Relaxed structures from a DFT study of interstitial H in amorphous In-Ga oxide (In:Ga = 3:1)

They can include metastable forms and reference structures, such as a clean host or a free molecule. Learned potentials proposed many of the starting structures, and made any amorphous part.

A periodic cell (Ga18HIn54O108, charge +1), relaxed in r2SCAN:
181
Lattice="13.2113 0 0 0 13.2113 0 0 0 13.2113" pbc="T T T"
In 5.117 2.706 0.083
In 6.215 7.662 0.151
O 12.384 11.544 0.218
O 1.793 12.087 0.181
O 11.639 1.157 0.428
O 1.028 1.481 0.601
O 3.099 3.644 0.596
O 12.168 8.798 0.563
In 8.511 10.04 0.592
In 7.804 0.472 0.743
O 9.573 3.658 0.663
In 5.43 11.18 0.751
O 7.632 6.138 0.859
O 12.244 5.505 1.136
O 1.614 6.951 1.099
In 0.723 10.547 1.227
In 2.77 0.363 1.253
In 3.284 8.27 1.329
In 10.878 12.421 1.349
O 5.895 4.043 1.453
O 7.329 11.713 1.548
O 7.545 8.562 1.841
Ga 12.892 1.72 1.862
O 5.049 7.072 1.874
O 10.202 7.147 1.93
O 4.791 9.656 1.901
O 6.623 1.552 2.069
O 4.391 12.44 2.147
O 9.291 0.228 2.248
Ga 0.356 6.237 2.208
O 9.811 10.592 2.241
Ga 2.68 3.453 2.334
In 10.766 4.588 2.269
Ga 8.422 6.95 2.317
Ga 5.111 5.366 2.482
In 11.22 9.005 2.576
O 2.217 9.865 2.579
O 12.204 0.192 2.833
O 3.644 1.835 2.753
O 11.667 2.784 2.815
O 8.781 4.88 2.975
O 12.784 10.396 3.044
O 1.106 2.639 3.051
In 7.19 3.29 3.094
O 3.423 4.944 3.087
O 12.822 7.66 3.167
O 1.763 12.798 3.194
In 6.111 8.982 3.339
Ga 8.524 11.81 3.294
In 5.42 0.562 3.479
In 3.303 11.318 3.727
O 0.766 5.296 3.756
H 8.837 5.347 3.828
O 6.204 4.953 3.936
In 10.577 1.114 3.994
In 1.088 8.921 4.127
O 8.29 7.151 4.182
O 2.914 7.834 4.24
In 13.199 12.074 4.175
In 2.335 1.289 4.343
O 8.836 2.422 4.318
O 11.193 5.014 4.399
O 7.861 10.061 4.436
O 7.116 12.705 4.36
O 9.882 12.32 4.473
In 13.015 3.582 4.586
O 10.72 8.658 4.629
O 4.923 10.395 4.693
O 6.001 2.192 4.819
In 2.532 5.824 4.824
O 5.755 7.737 4.917
In 11.896 6.928 4.993
O 3.896 13.199 5.014
Ga 8.954 8.651 5.073
O 1.456 10.809 5.213
In 6.876 6.153 5.542
O 11.47 2.457 5.584
O 3.089 3.815 5.566
In 9.839 3.828 5.662
O 0.512 7.636 5.723
O 12.183 12.914 5.724
In 7.707 1.174 5.763
O 1.1 1.974 5.8
Ga 4.847 3.243 5.827
In 4.186 8.635 5.824
In 6.693 11.117 5.929
O 8.724 5.476 6.487
In 10.311 12.028 6.454
O 0.534 4.47 6.55
O 5.843 4.548 6.617
O 3.251 6.665 6.719
O 9.433 0.622 6.816
O 11.327 6.294 6.937
O 8.904 8.354 6.919
O 6.339 13.07 6.951
In 12.74 1.191 7.071
O 8.476 2.858 7.071
Ga 1.964 3.265 7.111
In 4.276 0.118 7.155
O 4.181 2.153 7.239
O 5.691 9.754 7.275
In 1.383 10.953 7.31
O 3.005 9.326 7.377
O 8.339 11.234 7.435
In 1.566 7.832 7.478
Ga 12.675 5.341 7.745
O 6.377 6.818 7.672
Ga 9.714 6.84 7.697
O 11.268 10.886 7.809
O 3.201 11.8 7.852
In 4.588 5.665 7.994
In 7.641 4.465 8.151
O 0.47 12.691 8.205
Ga 9.601 1.806 8.324
O 0.36 9.393 8.293
O 1.036 2.141 8.417
Ga 6.516 8.474 8.371
O 2.957 4.231 8.504
O 11.425 1.81 8.562
In 9.591 9.833 8.553
O 0.564 6.497 8.731
Ga 4.155 10.327 8.685
In 7.228 12.608 8.838
O 11.877 4.497 9.112
O 5.878 4.289 9.223
O 8.893 5.945 9.165
O 10.509 7.947 9.185
In 4.393 2.693 9.334
O 5.355 11.647 9.445
Ga 1.572 0.435 9.524
O 8.798 0.635 9.531
O 3.387 0.823 9.647
O 8.826 3.238 9.61
O 7.847 9.027 9.574
In 12.432 11.411 9.6
O 6.045 1.293 9.732
In 12.565 8.089 9.734
O 5.228 8.834 9.709
In 12.787 2.794 10.016
O 4.078 6.324 9.998
In 2.043 5.494 10.081
O 3.024 9.766 10.135
In 10.234 4.62 10.334
O 10.358 10.697 10.328
O 1.179 12.123 10.637
In 8.731 7.481 10.782
Ga 3.701 8.084 10.791
In 6.34 10.302 10.837
O 7.607 11.941 10.842
In 7.631 2.026 10.928
O 1.906 7.387 10.921
O 11.72 12.959 10.895
O 0.868 1.446 11.015
O 12.876 9.74 10.985
In 4.858 0.111 11.106
O 1.053 4.069 11.076
In 5.618 5.191 11.086
In 9.65 12.585 11.056
O 11.241 3.16 11.444
O 4.272 3.532 11.356
O 6.827 6.815 11.492
O 12.296 6.957 11.538
In 2.458 10.911 11.724
O 7.096 3.844 12.036
O 9.571 5.779 11.966
O 4.569 11.484 12.103
In 2.16 2.721 12.206
In 11.223 10.073 12.212
In 0.057 13.204 12.334
O 9.071 1.194 12.354
O 6.342 1.067 12.496
O 9.598 8.586 12.452
In 0.709 7.792 12.562
O 4.276 7.968 12.559
O 3.661 1.161 12.686
O 6.696 9.702 12.776
Ga 10.474 2.333 12.853
O 9.717 11.558 12.941
Ga 8.306 4.799 13.046
O 1.911 9.405 13.109
In 10.988 6.956 13.174

A periodic cell (Ga18HIn54O108, charge +1), relaxed in HSE06:
181
Lattice="13.2113 0 0 0 13.2113 0 0 0 13.2113" pbc="T T T"
In 5.077 2.74 0.044
In 6.212 7.669 0.146
O 12.391 11.545 0.228
O 1.803 12.072 0.206
O 11.632 1.154 0.429
O 1.02 1.458 0.61
O 3.056 3.645 0.593
O 9.598 3.677 0.638
O 12.161 8.815 0.561
In 8.509 10.046 0.591
In 7.785 0.491 0.757
In 5.431 11.171 0.759
O 7.631 6.136 0.861
O 1.612 6.963 1.109
O 12.235 5.534 1.154
In 0.725 10.541 1.231
In 2.774 0.352 1.255
In 3.29 8.275 1.301
In 10.876 12.418 1.336
O 5.879 4.002 1.448
O 7.325 11.727 1.523
O 5.014 7.034 1.814
O 7.526 8.572 1.838
Ga 12.885 1.705 1.865
O 10.189 7.186 1.905
O 4.807 9.637 1.894
O 6.661 1.533 2.136
O 9.296 0.218 2.238
Ga 0.358 6.248 2.223
O 9.802 10.6 2.247
O 4.39 12.43 2.16
Ga 2.673 3.438 2.335
In 10.774 4.584 2.261
Ga 8.42 6.971 2.3
Ga 5.113 5.348 2.457
In 11.226 9.012 2.57
O 2.22 9.85 2.583
O 12.19 0.188 2.842
O 3.62 1.815 2.752
O 11.662 2.784 2.796
O 8.805 4.857 2.972
O 12.79 10.396 3.042
O 1.095 2.635 3.059
In 7.186 3.29 3.104
O 3.446 4.903 3.103
O 12.824 7.665 3.177
O 1.754 12.787 3.213
Ga 8.541 11.831 3.295
In 6.12 9.013 3.352
In 5.418 0.555 3.489
In 3.292 11.31 3.727
O 0.791 5.292 3.759
H 8.827 5.371 3.795
O 6.229 4.966 3.901
In 10.563 1.134 3.956
In 1.09 8.918 4.135
O 8.286 7.142 4.165
In 13.191 12.065 4.18
In 2.316 1.277 4.337
O 8.83 2.416 4.323
O 2.896 7.825 4.285
O 11.212 5.014 4.397
O 7.859 10.051 4.447
O 7.118 12.691 4.367
O 9.881 12.358 4.49
In 13.014 3.588 4.59
O 10.709 8.64 4.606
O 4.914 10.397 4.691
O 5.998 2.18 4.84
In 2.564 5.805 4.817
O 5.745 7.735 4.893
In 11.888 6.935 4.998
O 3.889 13.208 5.003
Ga 8.952 8.635 5.066
O 1.453 10.803 5.221
O 11.465 2.444 5.549
In 6.866 6.152 5.524
O 3.095 3.807 5.6
In 9.841 3.827 5.641
O 0.472 7.674 5.733
In 7.713 1.165 5.76
O 1.105 1.971 5.802
In 4.194 8.636 5.824
O 12.222 12.873 5.765
Ga 4.845 3.219 5.861
In 6.715 11.11 5.941
O 8.712 5.469 6.467
In 10.32 12.047 6.462
O 0.51 4.456 6.568
O 5.837 4.555 6.597
O 3.24 6.649 6.722
O 9.398 0.602 6.846
O 11.319 6.279 6.934
O 8.921 8.349 6.908
O 6.347 13.056 6.955
In 4.29 0.097 7.114
In 12.754 1.182 7.072
O 8.503 2.862 7.061
Ga 1.947 3.273 7.121
O 4.214 2.12 7.268
O 5.7 9.754 7.263
In 1.392 10.952 7.316
O 3.021 9.318 7.38
O 8.337 11.229 7.448
In 1.566 7.834 7.453
O 6.356 6.83 7.648
Ga 9.714 6.84 7.696
Ga 12.672 5.353 7.761
O 11.248 10.899 7.821
O 3.209 11.807 7.847
In 4.589 5.661 7.982
In 7.652 4.457 8.127
O 0.481 12.677 8.237
Ga 9.598 1.8 8.33
O 0.379 9.387 8.278
O 1.03 2.133 8.419
Ga 6.508 8.475 8.367
O 11.428 1.818 8.537
O 2.968 4.221 8.51
In 9.587 9.833 8.555
O 0.573 6.511 8.729
Ga 4.155 10.333 8.693
In 7.227 12.607 8.845
O 11.88 4.513 9.133
O 5.889 4.286 9.192
O 8.893 5.94 9.153
O 10.514 7.949 9.178
In 4.398 2.686 9.345
O 8.79 0.638 9.548
O 5.361 11.64 9.453
Ga 1.571 0.437 9.554
O 8.82 3.232 9.599
O 7.847 9.008 9.565
In 12.407 11.43 9.597
O 3.372 0.85 9.716
In 12.564 8.109 9.72
O 5.233 8.846 9.707
O 6.042 1.292 9.767
In 12.782 2.801 10.006
O 4.095 6.323 9.986
In 2.062 5.493 10.076
O 3.038 9.775 10.154
In 10.219 4.608 10.324
O 10.33 10.7 10.327
O 1.188 12.137 10.68
In 8.735 7.484 10.777
Ga 3.71 8.085 10.787
In 6.346 10.303 10.835
O 7.603 11.937 10.837
In 7.632 2.03 10.938
O 1.935 7.362 10.943
O 12.843 9.77 10.941
O 11.703 12.938 10.911
O 0.826 1.45 11.025
In 5.657 5.193 11.047
In 4.855 0.127 11.13
O 1.081 4.056 11.052
In 9.635 12.574 11.063
O 11.223 3.143 11.423
O 4.308 3.56 11.354
O 6.838 6.814 11.501
O 12.312 7.005 11.545
In 2.469 10.917 11.737
O 9.593 5.795 11.947
O 7.139 3.871 12.004
O 4.568 11.515 12.127
In 2.119 2.704 12.222
In 11.224 10.076 12.201
In 0.051 13.186 12.334
O 9.056 1.189 12.369
O 9.6 8.593 12.441
O 6.33 1.107 12.523
O 4.289 8.018 12.549
In 0.729 7.774 12.566
O 3.644 1.182 12.699
Ga 10.472 2.326 12.844
O 6.703 9.706 12.768
O 9.731 11.539 12.94
Ga 8.328 4.821 13.033
O 1.892 9.406 13.103
In 10.994 6.983 13.167

A periodic cell (Ga18HIn54O108, charge -1), relaxed in r2SCAN:
181
Lattice="13.2113 0 0 0 13.2113 0 0 0 13.2113" pbc="T T T"
In 10.97 6.975 0.01
In 5.085 2.688 0.05
In 6.277 7.635 0.215
O 12.382 11.51 0.225
O 1.776 12.088 0.186
O 11.619 1.011 0.42
H 11.554 3.474 0.546
O 1 1.484 0.621
O 3.058 3.656 0.606
O 12.214 8.817 0.587
In 7.821 0.508 0.728
In 8.525 9.989 0.651
O 9.096 3.437 0.806
In 5.452 11.156 0.778
O 7.694 6.119 0.933
O 1.64 6.977 1.149
O 5.939 4.135 1.215
O 12.236 5.64 1.209
In 0.715 10.527 1.235
In 2.752 0.361 1.261
In 3.318 8.282 1.352
In 10.858 12.388 1.365
O 7.338 11.73 1.534
Ga 12.829 1.682 1.851
O 5.053 7.053 1.893
O 10.179 7.329 1.927
O 7.566 8.5 1.855
O 6.623 1.646 2.01
O 4.811 9.669 1.99
O 4.416 12.471 2.135
In 10.807 4.429 2.154
O 9.274 0.219 2.253
Ga 0.371 6.288 2.274
O 9.807 10.608 2.276
Ga 2.657 3.474 2.352
Ga 5.19 5.316 2.426
Ga 8.528 6.763 2.476
In 11.226 9.036 2.619
O 2.222 9.886 2.593
O 3.631 1.84 2.737
In 7.562 3.42 2.692
O 12.199 0.143 2.843
O 11.682 2.696 2.933
O 1.109 2.643 3.078
O 3.547 4.877 3.125
O 9.032 4.936 3.113
O 12.794 10.408 3.075
O 12.843 7.701 3.229
O 1.773 12.787 3.188
Ga 8.499 11.873 3.282
In 5.432 0.665 3.435
In 6.176 8.883 3.375
O 0.892 5.284 3.736
In 3.365 11.32 3.697
O 6.402 4.885 3.757
In 10.637 1.084 4.122
O 8.851 2.379 4.213
O 8.171 7.317 4.221
In 1.091 8.964 4.166
In 0.001 12.088 4.2
In 2.317 1.286 4.333
O 2.892 7.862 4.265
O 7.085 12.743 4.332
O 11.382 5.048 4.388
O 7.841 10.096 4.473
O 9.855 12.302 4.493
In 13.027 3.61 4.62
O 10.716 8.69 4.681
O 4.932 10.376 4.732
In 2.626 5.835 4.802
O 5.913 2.13 4.9
O 5.619 7.597 4.883
In 11.897 6.967 5.037
O 3.875 13.185 4.987
Ga 8.955 8.718 5.125
O 1.448 10.847 5.252
In 9.756 3.989 5.358
In 6.897 6.09 5.428
O 11.427 2.538 5.632
O 3.065 3.834 5.594
In 7.688 1.251 5.694
O 12.12 12.992 5.688
O 1.111 1.966 5.826
Ga 4.805 3.22 5.838
O 0.474 7.735 5.783
In 4.189 8.644 5.85
In 6.676 11.149 5.928
O 5.799 4.579 6.536
O 8.725 5.543 6.466
In 10.264 12.036 6.478
O 0.523 4.467 6.602
O 3.226 6.679 6.738
O 9.383 0.638 6.777
O 8.473 2.924 6.933
O 11.331 6.337 6.983
O 8.911 8.392 6.968
O 6.333 13.063 6.951
In 4.276 0.119 7.09
In 12.71 1.238 7.068
Ga 1.956 3.266 7.142
O 4.103 2.149 7.264
O 5.703 9.737 7.289
In 1.413 10.966 7.343
O 3.006 9.332 7.41
In 1.553 7.845 7.512
O 8.332 11.236 7.455
O 6.385 6.804 7.677
Ga 9.697 6.845 7.711
Ga 12.649 5.334 7.78
O 11.261 10.886 7.794
O 3.238 11.809 7.875
In 4.582 5.676 7.976
In 7.622 4.479 8.072
Ga 9.571 1.858 8.24
O 0.469 12.703 8.19
O 1.011 2.147 8.449
Ga 6.527 8.453 8.386
O 0.364 9.428 8.352
O 11.391 1.818 8.548
O 2.946 4.242 8.526
In 9.589 9.835 8.579
Ga 4.177 10.321 8.716
O 0.557 6.503 8.763
In 7.232 12.628 8.836
O 5.849 4.289 9.159
O 11.864 4.527 9.174
O 8.867 5.945 9.174
O 10.5 7.939 9.225
In 4.383 2.683 9.347
Ga 1.552 0.449 9.537
O 8.824 0.645 9.495
O 8.768 3.235 9.491
O 5.373 11.632 9.484
O 7.851 9.007 9.603
In 12.45 11.374 9.587
O 3.363 0.837 9.708
O 6.048 1.286 9.72
O 5.245 8.829 9.732
In 12.551 8.068 9.774
In 12.725 2.774 10.037
O 4.083 6.333 10
In 2.041 5.481 10.108
O 3.037 9.751 10.161
In 10.158 4.575 10.326
O 10.373 10.696 10.329
O 1.192 12.112 10.626
In 8.748 7.45 10.805
Ga 3.72 8.077 10.834
O 7.639 11.946 10.828
In 7.678 2 10.905
In 6.387 10.293 10.856
O 11.744 12.928 10.863
O 0.826 1.438 11.037
In 5.621 5.186 11.046
O 1.931 7.357 10.988
O 12.885 9.724 11.006
In 4.864 0.097 11.107
O 1.014 4.063 11.091
In 9.677 12.607 11.069
O 11.054 2.999 11.328
O 4.242 3.547 11.345
O 6.86 6.774 11.55
O 12.293 6.959 11.585
In 2.466 10.916 11.739
O 7.112 3.856 11.873
O 9.58 5.7 12.026
O 4.571 11.487 12.138
In 2.113 2.715 12.229
In 11.226 10.063 12.221
In 0.025 13.18 12.348
O 9.109 1.176 12.356
O 9.612 8.566 12.438
O 6.34 1.07 12.465
In 0.71 7.787 12.611
O 4.328 7.978 12.59
O 3.638 1.164 12.694
O 6.713 9.695 12.797
O 9.716 11.503 12.94
Ga 10.514 2.396 12.979
Ga 8.196 4.772 13.041
O 1.941 9.403 13.123

A periodic cell (Ga18HIn54O108, charge -1), relaxed in HSE06:
181
Lattice="13.2113 0 0 0 13.2113 0 0 0 13.2113" pbc="T T T"
In 5.043 2.733 0.004
In 6.271 7.642 0.209
O 12.385 11.506 0.231
O 1.779 12.08 0.211
O 11.61 0.996 0.415
O 0.992 1.468 0.639
H 11.612 3.44 0.554
O 3.018 3.661 0.607
O 12.215 8.828 0.574
In 7.808 0.527 0.741
In 8.525 9.985 0.654
O 9.138 3.451 0.758
In 5.458 11.152 0.784
O 7.676 6.112 0.921
O 5.923 4.087 1.236
O 12.212 5.664 1.221
O 1.631 6.99 1.154
In 0.714 10.52 1.238
In 2.756 0.354 1.263
In 3.322 8.285 1.325
In 10.854 12.377 1.355
O 7.336 11.744 1.517
Ga 12.808 1.668 1.844
O 5.022 7.024 1.847
O 7.542 8.503 1.845
O 10.152 7.382 1.884
O 4.819 9.656 1.979
O 6.688 1.635 2.088
In 10.816 4.397 2.118
O 4.419 12.468 2.145
O 9.283 0.21 2.241
Ga 0.363 6.296 2.277
O 9.798 10.613 2.281
Ga 2.659 3.462 2.359
Ga 5.187 5.306 2.416
Ga 8.531 6.757 2.454
In 11.228 9.039 2.613
O 2.223 9.875 2.599
O 3.619 1.823 2.737
In 7.568 3.435 2.697
O 12.188 0.135 2.848
O 11.687 2.691 2.934
O 1.114 2.648 3.099
O 3.557 4.854 3.14
O 9.053 4.933 3.051
O 12.796 10.406 3.069
O 12.841 7.707 3.232
O 1.767 12.774 3.207
Ga 8.509 11.898 3.277
In 5.433 0.668 3.444
In 6.181 8.905 3.378
O 6.419 4.902 3.737
O 0.894 5.291 3.739
In 3.364 11.317 3.687
In 10.642 1.09 4.111
O 8.867 2.392 4.228
O 8.176 7.3 4.203
In 1.092 8.958 4.172
In 13.204 12.075 4.203
In 2.303 1.274 4.327
O 2.88 7.855 4.306
O 7.089 12.736 4.34
O 11.379 5.039 4.409
O 7.834 10.08 4.484
O 9.849 12.33 4.507
In 13.028 3.615 4.623
O 10.708 8.665 4.658
O 4.922 10.379 4.728
In 2.635 5.823 4.801
O 5.907 2.107 4.936
O 5.632 7.616 4.876
In 11.893 6.961 5.036
O 3.869 13.19 4.972
Ga 8.953 8.698 5.113
O 1.422 10.832 5.266
In 9.778 3.972 5.38
In 6.894 6.093 5.415
O 11.443 2.518 5.618
O 3.075 3.836 5.624
In 7.698 1.249 5.689
O 12.137 12.972 5.705
O 1.13 1.951 5.84
O 0.456 7.735 5.779
In 4.197 8.647 5.849
Ga 4.806 3.206 5.872
In 6.691 11.14 5.935
O 5.802 4.585 6.523
O 8.718 5.532 6.453
In 10.262 12.05 6.484
O 0.509 4.447 6.617
O 3.223 6.666 6.739
O 9.356 0.627 6.8
O 8.495 2.922 6.938
In 4.285 0.104 7.05
O 11.332 6.328 6.983
O 8.933 8.387 6.955
O 6.332 13.042 6.957
In 12.724 1.227 7.069
Ga 1.95 3.264 7.151
O 4.122 2.123 7.289
O 5.707 9.743 7.283
O 3.019 9.324 7.412
In 1.42 10.958 7.353
In 1.557 7.84 7.486
O 8.332 11.234 7.462
O 6.367 6.816 7.664
Ga 9.701 6.846 7.707
Ga 12.653 5.343 7.791
O 11.243 10.9 7.801
O 3.242 11.818 7.867
In 4.585 5.672 7.965
In 7.634 4.472 8.059
O 0.474 12.684 8.222
Ga 9.569 1.847 8.253
O 0.38 9.407 8.325
Ga 6.512 8.456 8.384
O 11.395 1.814 8.534
O 1.005 2.134 8.457
O 2.956 4.233 8.532
In 9.583 9.835 8.574
Ga 4.175 10.331 8.724
O 0.57 6.512 8.761
In 7.223 12.625 8.843
O 5.861 4.286 9.133
O 11.864 4.531 9.181
O 8.873 5.942 9.163
O 10.504 7.944 9.216
In 4.383 2.679 9.359
O 8.806 0.646 9.508
O 8.768 3.231 9.492
O 5.372 11.628 9.5
Ga 1.548 0.453 9.567
O 7.848 8.996 9.59
In 12.416 11.401 9.581
O 5.246 8.844 9.733
O 3.348 0.863 9.771
O 6.039 1.288 9.755
In 12.551 8.086 9.754
In 12.72 2.78 10.028
O 4.098 6.337 9.986
In 2.062 5.479 10.106
O 3.047 9.764 10.181
In 10.152 4.57 10.316
O 10.338 10.704 10.322
O 1.195 12.13 10.669
In 8.752 7.456 10.794
Ga 3.725 8.081 10.831
O 7.627 11.946 10.825
In 7.672 2.007 10.915
In 6.396 10.291 10.851
O 11.719 12.908 10.883
In 5.656 5.197 11.005
O 1.957 7.334 11.009
O 12.846 9.758 10.953
In 4.86 0.115 11.132
O 0.783 1.443 11.053
O 1.042 4.052 11.069
In 9.653 12.595 11.077
O 11.058 3.012 11.326
O 4.277 3.584 11.338
O 6.866 6.784 11.547
O 12.309 7.004 11.581
O 7.141 3.883 11.85
In 2.476 10.928 11.753
O 9.597 5.721 12.003
In 11.224 10.068 12.204
O 4.56 11.525 12.168
In 2.06 2.702 12.257
In 0.016 13.16 12.348
O 9.091 1.165 12.359
O 9.615 8.574 12.417
O 6.323 1.111 12.497
In 0.725 7.777 12.611
O 4.337 8.016 12.584
O 3.616 1.192 12.706
O 6.718 9.705 12.789
O 9.723 11.481 12.941
Ga 10.517 2.384 12.961
Ga 8.223 4.791 13.019
O 1.925 9.408 13.116
In 10.978 7.003 13.208

A periodic cell (Ga18HIn54O108, charge +1), relaxed in r2SCAN:
181
Lattice="13.2113 0 0 0 13.2113 0 0 0 13.2113" pbc="T T T"
In 5.117 2.694 0.088
In 6.217 7.635 0.149
O 12.386 11.535 0.217
O 1.798 12.081 0.18
O 11.638 1.139 0.427
O 1.021 1.476 0.603
O 3.086 3.638 0.59
O 9.566 3.61 0.624
O 12.171 8.787 0.571
In 8.523 9.973 0.65
In 5.443 11.198 0.75
In 7.803 0.474 0.754
O 7.625 6.11 0.775
O 1.597 6.945 1.108
O 12.2 5.487 1.17
In 0.723 10.546 1.231
In 2.765 0.362 1.253
In 3.278 8.271 1.317
O 5.853 4.078 1.431
In 10.876 12.403 1.351
O 7.338 11.695 1.567
Ga 12.878 1.723 1.863
O 5.03 7.082 1.876
O 10.183 7.174 1.938
O 7.57 8.441 1.923
O 4.786 9.672 1.883
O 6.639 1.612 2.051
O 4.408 12.463 2.145
O 9.292 0.215 2.249
Ga 0.33 6.225 2.209
Ga 2.655 3.456 2.325
In 10.684 4.572 2.294
Ga 8.428 6.748 2.311
O 9.813 10.576 2.269
Ga 5.052 5.37 2.477
In 11.226 8.992 2.59
O 2.232 9.876 2.578
O 12.2 0.188 2.834
O 3.632 1.846 2.751
O 11.651 2.786 2.817
O 1.089 2.64 3.049
In 7.258 3.396 3.022
O 8.758 4.933 2.984
O 12.788 10.395 3.044
O 3.368 4.958 3.08
O 12.847 7.676 3.178
O 1.763 12.795 3.192
In 6.092 8.994 3.309
Ga 8.524 11.833 3.297
In 5.43 0.618 3.46
In 3.321 11.336 3.724
O 0.736 5.306 3.772
O 6.159 4.99 3.928
In 10.584 1.111 4.009
In 1.135 8.924 4.127
O 2.979 7.84 4.234
In 13.195 12.07 4.178
In 2.325 1.29 4.337
O 8.828 2.404 4.282
O 8.443 7.163 4.29
O 11.2 5.052 4.418
O 7.106 12.72 4.351
H 9.108 6.488 4.512
O 7.88 10.076 4.451
O 9.88 12.317 4.486
In 12.992 3.583 4.586
O 10.764 8.66 4.667
O 4.936 10.394 4.685
O 5.997 2.216 4.815
In 2.501 5.843 4.838
O 5.887 7.798 4.945
In 11.98 6.925 5.012
O 3.898 13.207 5.002
Ga 9.025 8.8 5.161
O 1.453 10.809 5.217
O 11.44 2.478 5.579
O 3.082 3.834 5.568
In 9.775 3.872 5.551
In 6.825 6.111 5.571
In 7.693 1.201 5.744
O 0.62 7.583 5.712
O 12.174 12.928 5.719
O 1.096 1.979 5.796
Ga 4.83 3.24 5.819
In 4.236 8.622 5.831
In 6.684 11.135 5.926
O 8.721 5.528 6.462
In 10.306 12.052 6.475
O 0.537 4.474 6.55
O 5.835 4.528 6.635
O 3.294 6.674 6.718
O 9.404 0.634 6.811
O 6.333 13.075 6.949
O 8.487 2.895 7.038
O 11.36 6.351 6.958
O 8.929 8.39 6.962
In 4.269 0.119 7.141
In 12.735 1.203 7.065
Ga 1.967 3.264 7.11
O 4.154 2.154 7.235
O 5.703 9.755 7.279
In 1.386 10.948 7.316
O 3.028 9.332 7.369
O 8.34 11.234 7.432
In 1.607 7.829 7.505
Ga 12.683 5.343 7.748
O 6.368 6.816 7.684
Ga 9.735 6.856 7.715
O 11.264 10.897 7.822
O 3.201 11.805 7.859
In 4.586 5.653 8.017
In 7.651 4.466 8.153
O 0.468 12.688 8.202
Ga 9.596 1.818 8.307
O 0.362 9.373 8.275
O 1.037 2.137 8.413
Ga 6.515 8.474 8.386
O 2.954 4.229 8.512
O 11.421 1.8 8.557
In 9.589 9.846 8.582
O 0.58 6.492 8.737
Ga 4.16 10.33 8.691
In 7.227 12.606 8.836
O 11.886 4.493 9.108
O 5.883 4.281 9.226
O 8.904 5.938 9.153
O 10.508 7.95 9.213
In 4.392 2.685 9.334
Ga 1.574 0.425 9.521
O 8.804 0.629 9.524
O 5.36 11.639 9.454
O 8.825 3.229 9.597
O 7.846 9.023 9.59
In 12.429 11.419 9.611
O 3.385 0.819 9.654
O 6.043 1.283 9.726
In 12.571 8.082 9.739
O 5.227 8.837 9.718
In 12.792 2.781 10.007
O 4.072 6.317 10.01
In 2.04 5.487 10.098
O 3.016 9.759 10.131
In 10.243 4.606 10.323
O 10.361 10.696 10.344
O 1.178 12.113 10.636
In 8.733 7.468 10.79
Ga 3.7 8.079 10.795
O 7.607 11.932 10.84
In 7.634 2.001 10.919
O 1.903 7.385 10.931
In 6.348 10.29 10.862
O 11.714 12.96 10.905
O 0.87 1.434 11.012
O 12.873 9.736 10.983
In 4.858 0.098 11.103
O 1.046 4.058 11.079
In 5.618 5.176 11.092
In 9.643 12.573 11.075
O 11.241 3.133 11.423
O 4.268 3.522 11.355
O 6.81 6.82 11.458
O 12.291 6.95 11.547
In 2.457 10.902 11.725
O 9.579 5.759 11.95
O 7.091 3.811 12.016
O 4.58 11.465 12.1
In 2.16 2.709 12.201
In 11.22 10.055 12.222
O 9.07 1.163 12.348
In 0.056 13.2 12.338
O 6.34 1.042 12.498
O 9.598 8.564 12.463
In 0.699 7.787 12.571
O 4.279 7.968 12.559
O 3.662 1.151 12.688
Ga 10.48 2.304 12.832
O 6.716 9.677 12.811
Ga 8.319 4.753 13.011
O 9.709 11.517 12.959
O 1.907 9.399 13.113
In 10.982 6.938 13.19
